Relaxed structures from a DFT study of the reaction RuCp2 → Ru(C5H5)* + C5H5* (dissociative adsorption) on bare Al(111)

They can include metastable forms and reference structures, such as a clean host or a free molecule. Learned potentials proposed many of the starting structures, and made any amorphous part.

A slab (Al64C10H10Ru), relaxed in r2SCAN+rVV10 with the first 32 atoms held:
85
Lattice="11.281 0 0 -5.6405 9.7696 0 0 0 27.5" pbc="T T F"
Al 0 1.628 6
Al 2.82 1.628 6
Al 5.641 1.628 6
Al 8.461 1.628 6
Al -1.41 4.071 6
Al 1.41 4.071 6
Al 4.23 4.071 6
Al 7.051 4.071 6
Al -2.82 6.513 6
Al 0 6.513 6
Al 2.82 6.513 6
Al 5.641 6.513 6
Al -4.23 8.956 6
Al -1.41 8.956 6
Al 1.41 8.956 6
Al 4.23 8.956 6
Al 1.41 0.814 8.303
Al 4.23 0.814 8.303
Al 7.051 0.814 8.303
Al 9.871 0.814 8.303
Al 0 3.257 8.303
Al 2.82 3.257 8.303
Al 5.64 3.257 8.303
Al 8.461 3.257 8.303
Al -1.41 5.699 8.303
Al 1.41 5.699 8.303
Al 4.23 5.699 8.303
Al 7.051 5.699 8.303
Al -2.82 8.141 8.303
Al 0 8.141 8.303
Al 2.82 8.141 8.303
Al 5.641 8.141 8.303
Al 0.015 4.867 10.542
Al -1.418 7.319 10.526
Al 1.439 7.337 10.534
Al 2.812 0.018 10.572
Al 5.645 0.037 10.608
Al 8.471 0.016 10.574
Al -1.403 2.43 10.577
Al 4.243 2.434 10.617
Al 7.042 2.448 10.606
Al 2.834 4.891 10.561
Al 5.67 4.902 10.569
Al 8.453 4.878 10.564
Al 4.276 7.344 10.593
Al -4.218 7.352 10.605
Al 0.032 0.024 10.661
Al 1.397 2.446 10.659
Al -1.447 4.069 12.82
Al 4.301 4.161 12.783
Al -2.822 6.436 12.814
Al 0.033 6.495 12.757
Al 2.861 6.555 12.848
Al -1.342 8.838 12.794
Al 1.437 8.94 12.824
Al 8.332 1.601 12.909
Al 2.736 1.823 12.942
Al 7.011 4.023 12.929
Al 1.416 4.186 12.939
Al 5.699 6.559 12.942
Al 4.252 8.936 12.894
Al -0.164 1.612 13.019
Al -4.077 8.977 13.067
Al 5.434 1.578 13.211
Ru 3.42 0.353 14.725
C 1.815 3.545 14.926
C 0.399 1.646 15.059
C 1.885 2.016 15.129
H 2.696 4.103 15.244
H -0.528 7.644 15.242
H 0.13 0.667 15.457
C 0.537 3.904 15.546
C -0.284 2.814 15.614
C -1.073 8.438 15.727
H 0.267 4.916 15.827
H 6.139 0.237 16.002
H -1.311 2.824 15.959
H -3.098 7.535 16.037
H 2.179 1.948 16.179
C -2.424 8.365 16.183
C -0.521 9.685 16.153
C 4.108 0.62 16.852
C -2.709 9.567 16.867
H 1.982 0.056 17.311
H 4.211 1.595 17.301

A slab (Al64C10H10Ru), relaxed in r2SCAN+rVV10 with the first 32 atoms held:
85
Lattice="11.281 0 0 -5.6405 9.7696 0 0 0 27.5" pbc="T T F"
Al 0 1.628 6
Al 2.82 1.628 6
Al 5.641 1.628 6
Al 8.461 1.628 6
Al -1.41 4.071 6
Al 1.41 4.071 6
Al 4.23 4.071 6
Al 7.051 4.071 6
Al -2.82 6.513 6
Al 0 6.513 6
Al 2.82 6.513 6
Al 5.641 6.513 6
Al -4.23 8.956 6
Al -1.41 8.956 6
Al 1.41 8.956 6
Al 4.23 8.956 6
Al 1.41 0.814 8.303
Al 4.23 0.814 8.303
Al 7.051 0.814 8.303
Al 9.871 0.814 8.303
Al 0 3.257 8.303
Al 2.82 3.257 8.303
Al 5.64 3.257 8.303
Al 8.461 3.257 8.303
Al -1.41 5.699 8.303
Al 1.41 5.699 8.303
Al 4.23 5.699 8.303
Al 7.051 5.699 8.303
Al -2.82 8.141 8.303
Al 0 8.141 8.303
Al 2.82 8.141 8.303
Al 5.641 8.141 8.303
Al 9.862 2.446 10.547
Al 0.01 4.875 10.542
Al -1.419 7.327 10.528
Al 1.438 7.333 10.528
Al 2.81 0.018 10.605
Al 5.646 0.025 10.608
Al 8.484 0.01 10.578
Al 7.046 2.43 10.581
Al 1.429 2.464 10.608
Al 2.849 4.874 10.606
Al 5.644 4.884 10.585
Al 8.46 4.883 10.565
Al 4.277 7.347 10.582
Al -4.213 7.35 10.597
Al -5.606 9.767 10.595
Al 4.241 2.465 10.717
Al -0.103 1.633 12.779
Al -1.449 4.056 12.843
Al -2.818 6.476 12.813
Al 0.036 6.497 12.76
Al 2.868 6.55 12.824
Al -1.337 8.844 12.816
Al 1.481 8.926 12.823
Al 8.395 1.6 12.911
Al 7.067 4.021 12.86
Al 1.328 4.133 12.943
Al 5.731 6.612 12.911
Al 4.305 8.976 12.928
Al 2.721 1.809 12.982
Al 4.355 4.182 13.028
Al 5.544 1.501 13.128
Al -4.064 9.107 13.184
Ru 3.618 0.449 14.766
C 1.693 3.437 14.946
C 4.031 3.735 15.089
C 2.982 2.626 15.164
H 0.763 2.952 15.238
H -0.905 7.436 15.255
H 5.02 3.5 15.483
C 1.998 4.738 15.533
C 3.354 4.915 15.607
C -1.247 8.334 15.748
H 1.25 5.48 15.788
H 3.849 5.821 15.935
H 0.635 9.525 15.99
H -3.413 7.897 16.095
H 2.897 2.341 16.216
C -2.574 8.564 16.222
C -0.425 9.424 16.169
C 3.063 0.027 16.918
C 4.395 0.559 16.884
H 4.717 1.492 17.319
H 2.206 0.484 17.388

A slab (Al64C10H10Ru), relaxed in r2SCAN+rVV10 with the first 32 atoms held:
85
Lattice="11.281 0 0 -5.6405 9.7696 0 0 0 27.5" pbc="T T F"
Al 0 1.628 6
Al 2.82 1.628 6
Al 5.641 1.628 6
Al 8.461 1.628 6
Al -1.41 4.071 6
Al 1.41 4.071 6
Al 4.23 4.071 6
Al 7.051 4.071 6
Al -2.82 6.513 6
Al 0 6.513 6
Al 2.82 6.513 6
Al 5.641 6.513 6
Al -4.23 8.956 6
Al -1.41 8.956 6
Al 1.41 8.956 6
Al 4.23 8.956 6
Al 1.41 0.814 8.303
Al 4.23 0.814 8.303
Al 7.051 0.814 8.303
Al 9.871 0.814 8.303
Al 0 3.257 8.303
Al 2.82 3.257 8.303
Al 5.64 3.257 8.303
Al 8.461 3.257 8.303
Al -1.41 5.699 8.303
Al 1.41 5.699 8.303
Al 4.23 5.699 8.303
Al 7.051 5.699 8.303
Al -2.82 8.141 8.303
Al 0 8.141 8.303
Al 2.82 8.141 8.303
Al 5.641 8.141 8.303
Al 0.015 4.867 10.544
Al -1.418 7.318 10.527
Al 1.44 7.336 10.534
Al 2.812 0.017 10.573
Al 5.645 0.036 10.607
Al 8.471 0.016 10.572
Al -1.403 2.431 10.577
Al 4.243 2.434 10.616
Al 7.042 2.448 10.606
Al 2.834 4.891 10.56
Al 5.67 4.903 10.568
Al 8.454 4.879 10.567
Al 4.277 7.343 10.593
Al -4.217 7.351 10.607
Al 0.033 0.023 10.661
Al 1.397 2.446 10.659
Al -1.445 4.068 12.827
Al 4.301 4.161 12.783
Al -2.818 6.434 12.819
Al 0.036 6.496 12.76
Al 2.862 6.554 12.849
Al -1.341 8.837 12.795
Al 1.438 8.945 12.821
Al 8.332 1.603 12.907
Al 2.737 1.824 12.942
Al 7.012 4.024 12.929
Al 1.417 4.184 12.939
Al 5.7 6.56 12.942
Al 4.251 8.935 12.892
Al -0.165 1.61 13.015
Al -4.075 8.975 13.071
Al 5.435 1.58 13.206
Ru 3.417 0.352 14.725
C 1.812 3.54 14.926
C 0.393 1.643 15.055
C 1.879 2.011 15.129
H 2.692 4.098 15.247
H -0.511 7.657 15.244
H 0.123 0.664 15.453
C 0.533 3.9 15.545
C -0.289 2.811 15.61
C -1.063 8.447 15.73
H 0.264 4.912 15.827
H 6.14 0.254 16.002
H -1.316 2.822 15.955
H -3.081 7.53 16.038
H 2.168 1.942 16.181
C -2.412 8.365 16.185
C -0.518 9.697 16.154
C 4.105 0.626 16.851
C -2.706 9.564 16.87
H 1.984 0.047 17.315
H 4.201 1.604 17.296

A slab (Al64C10H10Ru), relaxed in r2SCAN+rVV10 with the first 32 atoms held:
85
Lattice="11.281 0 0 -5.6405 9.7696 0 0 0 27.5" pbc="T T F"
Al 0 1.628 6
Al 2.82 1.628 6
Al 5.64 1.628 6
Al 8.461 1.628 6
Al -1.41 4.071 6
Al 1.41 4.071 6
Al 4.23 4.071 6
Al 7.051 4.071 6
Al -2.82 6.513 6
Al 0 6.513 6
Al 2.82 6.513 6
Al 5.64 6.513 6
Al -4.23 8.956 6
Al -1.41 8.956 6
Al 1.41 8.956 6
Al 4.23 8.956 6
Al 1.41 0.814 8.303
Al 4.23 0.814 8.303
Al 7.051 0.814 8.303
Al 9.871 0.814 8.303
Al 0 3.257 8.303
Al 2.82 3.257 8.303
Al 5.64 3.257 8.303
Al 8.461 3.257 8.303
Al -1.41 5.699 8.303
Al 1.41 5.699 8.303
Al 4.23 5.699 8.303
Al 7.051 5.699 8.303
Al -2.82 8.141 8.303
Al 0 8.141 8.303
Al 2.82 8.141 8.303
Al 5.64 8.141 8.303
Al 5.645 -0.001 10.587
Al 8.457 0 10.589
Al 1.41 2.446 10.573
Al 4.235 2.445 10.583
Al 7.051 2.444 10.593
Al 9.866 2.445 10.585
Al -0.002 4.888 10.589
Al 2.821 4.888 10.589
Al 5.642 4.884 10.592
Al 8.459 4.884 10.593
Al -1.407 7.323 10.588
Al 1.41 7.327 10.593
Al 4.228 7.324 10.588
Al 7.051 7.323 10.584
Al -2.817 9.768 10.572
Al 5.638 9.768 10.573
Al -0.001 1.628 12.88
Al 2.823 1.628 12.88
Al 5.642 1.628 12.905
Al 8.46 1.63 12.91
Al -1.411 4.073 12.909
Al 1.41 4.074 12.893
Al 4.23 4.071 12.907
Al 7.05 4.074 12.912
Al -2.821 6.517 12.906
Al 0 6.515 12.913
Al 2.818 6.513 12.911
Al 5.638 6.514 12.905
Al -4.23 8.956 12.879
Al -1.405 8.955 12.885
Al 1.413 8.955 12.912
Al 4.228 8.953 12.887
H 3.608 0.102 16.283
H 10.52 0.139 16.269
C 2.584 0.444 16.289
C 0.269 0.464 16.28
C 0.722 1.821 16.284
C 2.153 1.809 16.29
H 0.095 2.7 16.28
H 2.795 2.677 16.29
H -4.231 8.303 16.272
C -4.221 9.382 16.278
Ru 1.421 0.823 18.09
H 10.538 0.007 19.875
H 3.615 0.201 19.922
C 0.267 0.387 19.883
C 2.576 0.492 19.91
C 0.647 1.765 19.895
C 2.073 1.829 19.911
H -0.026 2.608 19.896
H 2.667 2.73 19.925
H -4.132 8.293 19.896
C -4.181 9.37 19.893

A slab (Al64C10H10Ru), relaxed in r2SCAN+rVV10 with the first 32 atoms held:
85
Lattice="11.281 0 0 -5.6405 9.7696 0 0 0 27.5" pbc="T T F"
Al 0 1.628 6
Al 2.82 1.628 6
Al 5.641 1.628 6
Al 8.461 1.628 6
Al -1.41 4.071 6
Al 1.41 4.071 6
Al 4.23 4.071 6
Al 7.051 4.071 6
Al -2.82 6.513 6
Al 0 6.513 6
Al 2.82 6.513 6
Al 5.641 6.513 6
Al -4.23 8.956 6
Al -1.41 8.956 6
Al 1.41 8.956 6
Al 4.23 8.956 6
Al 1.41 0.814 8.303
Al 4.23 0.814 8.303
Al 7.051 0.814 8.303
Al 9.871 0.814 8.303
Al 0 3.257 8.303
Al 2.82 3.257 8.303
Al 5.64 3.257 8.303
Al 8.461 3.257 8.303
Al -1.41 5.699 8.303
Al 1.41 5.699 8.303
Al 4.23 5.699 8.303
Al 7.051 5.699 8.303
Al -2.82 8.141 8.303
Al 0 8.141 8.303
Al 2.82 8.141 8.303
Al 5.641 8.141 8.303
Al 2.797 0.006 10.572
Al 5.591 0.034 10.595
Al 8.439 0.021 10.567
Al -1.393 2.417 10.58
Al 1.402 2.454 10.608
Al 4.251 2.463 10.554
Al 7.065 2.457 10.573
Al -0.021 4.917 10.587
Al 2.799 4.924 10.559
Al 5.646 4.89 10.567
Al 8.458 4.86 10.561
Al -1.422 7.344 10.637
Al 1.36 7.339 10.599
Al 4.193 7.328 10.554
Al 7.056 7.297 10.555
Al 5.632 9.767 10.613
Al -1.339 3.953 12.84
Al 4.296 4.16 12.833
Al -2.804 6.351 12.847
Al -4.392 8.677 12.835
Al 4.144 8.915 12.84
Al 1.321 9.022 12.83
Al 8.584 1.595 12.919
Al 5.773 1.712 12.866
Al 2.979 1.928 12.858
Al 7.115 4.033 12.909
Al 1.4 4.18 12.871
Al 5.589 6.43 12.867
Al 2.76 6.558 12.956
Al -1.524 9.051 13.021
Al 0.271 1.468 13.125
Al -0.069 6.577 13.164
Ru 2.275 0.306 14.438
C 0.194 6.378 15.489
C 1.892 4.845 15.635
C 0.507 4.985 15.602
C 2.474 6.149 15.595
C 1.432 7.083 15.566
H 1.543 8.158 15.613
H 2.437 3.915 15.715
H -0.22 4.187 15.66
H 3.524 6.375 15.721
H -0.778 6.807 15.703
H -3.41 7.683 16.233
C -3.376 8.762 16.274
H -1.18 9.209 16.321
H 5.743 9.328 16.335
C -4.503 9.63 16.321
C -2.198 9.569 16.304
C 1.622 1.207 16.397
C 3.045 1.165 16.396
H 3.712 2.01 16.468
H 1.014 2.092 16.497

A slab (Al64C10H10Ru), relaxed in r2SCAN+rVV10 with the first 32 atoms held:
85
Lattice="11.281 0 0 -5.6405 9.7696 0 0 0 27.5" pbc="T T F"
Al 0 1.628 6
Al 2.82 1.628 6
Al 5.641 1.628 6
Al 8.461 1.628 6
Al -1.41 4.071 6
Al 1.41 4.071 6
Al 4.23 4.071 6
Al 7.051 4.071 6
Al -2.82 6.513 6
Al 0 6.513 6
Al 2.82 6.513 6
Al 5.641 6.513 6
Al -4.23 8.956 6
Al -1.41 8.956 6
Al 1.41 8.956 6
Al 4.23 8.956 6
Al 1.41 0.814 8.303
Al 4.23 0.814 8.303
Al 7.051 0.814 8.303
Al 9.871 0.814 8.303
Al 0 3.257 8.303
Al 2.82 3.257 8.303
Al 5.64 3.257 8.303
Al 8.461 3.257 8.303
Al -1.41 5.699 8.303
Al 1.41 5.699 8.303
Al 4.23 5.699 8.303
Al 7.051 5.699 8.303
Al -2.82 8.141 8.303
Al 0 8.141 8.303
Al 2.82 8.141 8.303
Al 5.641 8.141 8.303
Al 1.381 2.462 10.54
Al 0.041 0.013 10.622
Al 2.831 0.005 10.561
Al 5.648 0.013 10.593
Al 8.493 0.025 10.566
Al 4.245 2.444 10.598
Al 7.033 2.433 10.609
Al 9.854 2.449 10.561
Al 0.01 4.909 10.591
Al 2.84 4.926 10.553
Al 5.68 4.9 10.572
Al 8.458 4.866 10.563
Al -1.399 7.288 10.554
Al 1.44 7.312 10.573
Al 4.264 7.348 10.588
Al -4.195 7.354 10.621
Al 2.665 1.9 12.821
Al -1.492 4.022 12.848
Al 4.262 4.144 12.789
Al -1.243 8.689 12.822
Al 1.491 8.943 12.77
Al 8.328 1.602 12.932
Al -0.139 1.696 12.857
Al 6.963 3.97 12.935
Al 1.386 4.167 12.873
Al -2.824 6.359 12.861
Al 5.712 6.559 12.907
Al 4.304 8.987 12.908
Al 2.892 6.547 13.006
Al -4.118 9.016 13.01
Al 0.058 6.43 13.079
Al 5.367 1.473 13.163
Ru 3.329 0.296 14.434
C 0.348 6.241 15.492
C 2.64 6.282 15.518
C 1.482 7.086 15.513
H 1.468 8.167 15.531
C 0.824 4.893 15.595
C 2.218 4.923 15.609
H 0.198 4.016 15.683
H 2.877 4.069 15.68
H -0.672 6.559 15.664
H 3.652 6.637 15.662
H -4.661 9.382 16.181
C -3.628 9.692 16.229
C 2.476 1.267 16.303
H 1.854 2.148 16.305
H -2.534 7.747 16.326
C -2.496 8.825 16.315
C 3.896 1.235 16.402
C -1.33 9.633 16.417
H 4.546 2.091 16.504
H -0.319 9.279 16.536

A slab (Al64C10H10Ru), relaxed in r2SCAN+rVV10 with the first 32 atoms held:
85
Lattice="11.281 0 0 -5.6405 9.7696 0 0 0 27.5" pbc="T T F"
Al 0 1.628 6
Al 2.82 1.628 6
Al 5.641 1.628 6
Al 8.461 1.628 6
Al -1.41 4.071 6
Al 1.41 4.071 6
Al 4.23 4.071 6
Al 7.051 4.071 6
Al -2.82 6.513 6
Al 0 6.513 6
Al 2.82 6.513 6
Al 5.641 6.513 6
Al -4.23 8.956 6
Al -1.41 8.956 6
Al 1.41 8.956 6
Al 4.23 8.956 6
Al 1.41 0.814 8.303
Al 4.23 0.814 8.303
Al 7.051 0.814 8.303
Al 9.871 0.814 8.303
Al 0 3.257 8.303
Al 2.82 3.257 8.303
Al 5.64 3.257 8.303
Al 8.461 3.257 8.303
Al -1.41 5.699 8.303
Al 1.41 5.699 8.303
Al 4.23 5.699 8.303
Al 7.051 5.699 8.303
Al -2.82 8.141 8.303
Al 0 8.141 8.303
Al 2.82 8.141 8.303
Al 5.641 8.141 8.303
Al 2.796 0.006 10.571
Al 5.592 0.033 10.594
Al 8.438 0.021 10.568
Al -1.393 2.417 10.583
Al 1.402 2.453 10.606
Al 4.251 2.463 10.553
Al 7.066 2.457 10.574
Al -0.02 4.914 10.583
Al 2.799 4.927 10.562
Al 5.646 4.891 10.565
Al 8.458 4.86 10.562
Al -1.424 7.344 10.631
Al 1.366 7.336 10.604
Al 4.189 7.326 10.558
Al 7.056 7.298 10.555
Al 5.631 9.767 10.614
Al -1.339 3.954 12.843
Al 4.297 4.158 12.827
Al -2.808 6.353 12.847
Al -4.393 8.677 12.835
Al 4.142 8.917 12.841
Al 1.322 9.021 12.828
Al 8.585 1.597 12.923
Al 5.775 1.711 12.867
Al 2.979 1.925 12.856
Al 7.115 4.034 12.911
Al 1.403 4.178 12.863
Al 5.584 6.432 12.866
Al 2.762 6.557 13.001
Al -1.52 9.05 13.015
Al 0.274 1.465 13.127
Al -0.072 6.573 13.128
Ru 2.285 0.301 14.437
C 0.22 6.391 15.486
C 1.448 7.108 15.544
C 1.931 4.873 15.631
C 0.545 5.001 15.605
C 2.503 6.182 15.568
H 1.551 8.184 15.587
H 2.485 3.949 15.709
H -0.174 4.197 15.669
H 3.55 6.42 15.702
H -0.756 6.816 15.689
H -3.366 7.681 16.236
C -3.345 8.76 16.276
H -1.155 9.233 16.32
H 5.767 9.301 16.338
C -4.482 9.615 16.323
C -2.177 9.581 16.303
C 1.627 1.198 16.395
C 3.05 1.172 16.393
H 3.708 2.025 16.463
H 1.008 2.076 16.493

A slab (Al64C10H10Ru), relaxed in r2SCAN+rVV10 with the first 32 atoms held:
85
Lattice="11.281 0 0 -5.6405 9.7696 0 0 0 27.5" pbc="T T F"
Al 0 1.628 6
Al 2.82 1.628 6
Al 5.64 1.628 6
Al 8.461 1.628 6
Al -1.41 4.071 6
Al 1.41 4.071 6
Al 4.23 4.071 6
Al 7.051 4.071 6
Al -2.82 6.513 6
Al 0 6.513 6
Al 2.82 6.513 6
Al 5.64 6.513 6
Al -4.23 8.956 6
Al -1.41 8.956 6
Al 1.41 8.956 6
Al 4.23 8.956 6
Al 1.41 0.814 8.303
Al 4.23 0.814 8.303
Al 7.051 0.814 8.303
Al 9.871 0.814 8.303
Al 0 3.257 8.303
Al 2.82 3.257 8.303
Al 5.64 3.257 8.303
Al 8.461 3.257 8.303
Al -1.41 5.699 8.303
Al 1.41 5.699 8.303
Al 4.23 5.699 8.303
Al 7.051 5.699 8.303
Al -2.82 8.141 8.303
Al 0 8.141 8.303
Al 2.82 8.141 8.303
Al 5.64 8.141 8.303
Al 1.38 2.462 10.542
Al 2.84 4.922 10.549
Al 0.04 0.013 10.621
Al 2.832 0.005 10.562
Al 5.648 0.012 10.596
Al 8.492 0.024 10.566
Al 4.244 2.443 10.602
Al 7.032 2.433 10.608
Al 9.854 2.449 10.56
Al 0.01 4.915 10.598
Al 5.678 4.899 10.575
Al 8.458 4.866 10.565
Al -1.397 7.286 10.556
Al 1.433 7.312 10.571
Al 4.268 7.35 10.582
Al -4.195 7.352 10.621
Al 2.662 1.899 12.826
Al -1.496 4.019 12.85
Al 4.256 4.144 12.799
Al -1.236 8.681 12.823
Al 1.492 8.937 12.775
Al 8.323 1.6 12.932
Al -0.142 1.693 12.855
Al 6.958 3.97 12.934
Al 1.388 4.167 12.871
Al -2.821 6.358 12.863
Al 5.71 6.558 12.909
Al 4.304 8.986 12.907
Al 2.891 6.547 12.952
Al -4.122 9.011 13.003
Al 5.361 1.468 13.167
Al 0.063 6.424 13.164
Ru 3.32 0.283 14.431
C 0.346 6.266 15.47
C 0.781 4.9 15.59
C 2.636 6.235 15.61
C 1.516 7.074 15.552
H 1.536 8.155 15.575
H 0.126 4.043 15.657
H 2.804 4.016 15.739
C 2.172 4.89 15.662
H -0.657 6.614 15.682
H 3.662 6.555 15.736
H -4.67 9.323 16.162
C -3.641 9.647 16.215
C 2.445 1.227 16.304
H 1.81 2.099 16.312
H -2.526 7.714 16.301
C -2.499 8.793 16.299
C 3.865 1.212 16.41
C -1.344 9.615 16.413
H 4.503 2.075 16.523
H -0.329 9.273 16.533
